Relaxed crystal structures

In4GeAs2Te (I-42m), relaxed in r2SCAN+rVV10:
{"group": "I-42m", "cell": {"a": 6.21, "c": 12.471}, "sites": [["In", "8i", 0.2285, 0.2285, 0.1308], ["Ge", "2a", 0, 0, 0], ["As", "4d", 0, 0.5, 0.25], ["Te", "2b", 0, 0, 0.5]]}

In4GeBi2Te (I-42m), relaxed in r2SCAN+rVV10:
{"group": "I-42m", "cell": {"a": 6.539, "c": 13.123}, "sites": [["In", "8i", 0.2283, 0.2283, 0.1193], ["Ge", "2a", 0, 0, 0], ["Bi", "4d", 0, 0.5, 0.25], ["Te", "2b", 0, 0, 0.5]]}

In4SiSb2Te (I-42m), relaxed in r2SCAN+rVV10:
{"group": "I-42m", "cell": {"a": 6.432, "c": 12.81}, "sites": [["In", "8i", 0.2259, 0.2259, 0.1217], ["Si", "2a", 0, 0, 0], ["Sb", "4d", 0, 0.5, 0.25], ["Te", "2b", 0, 0, 0.5]]}
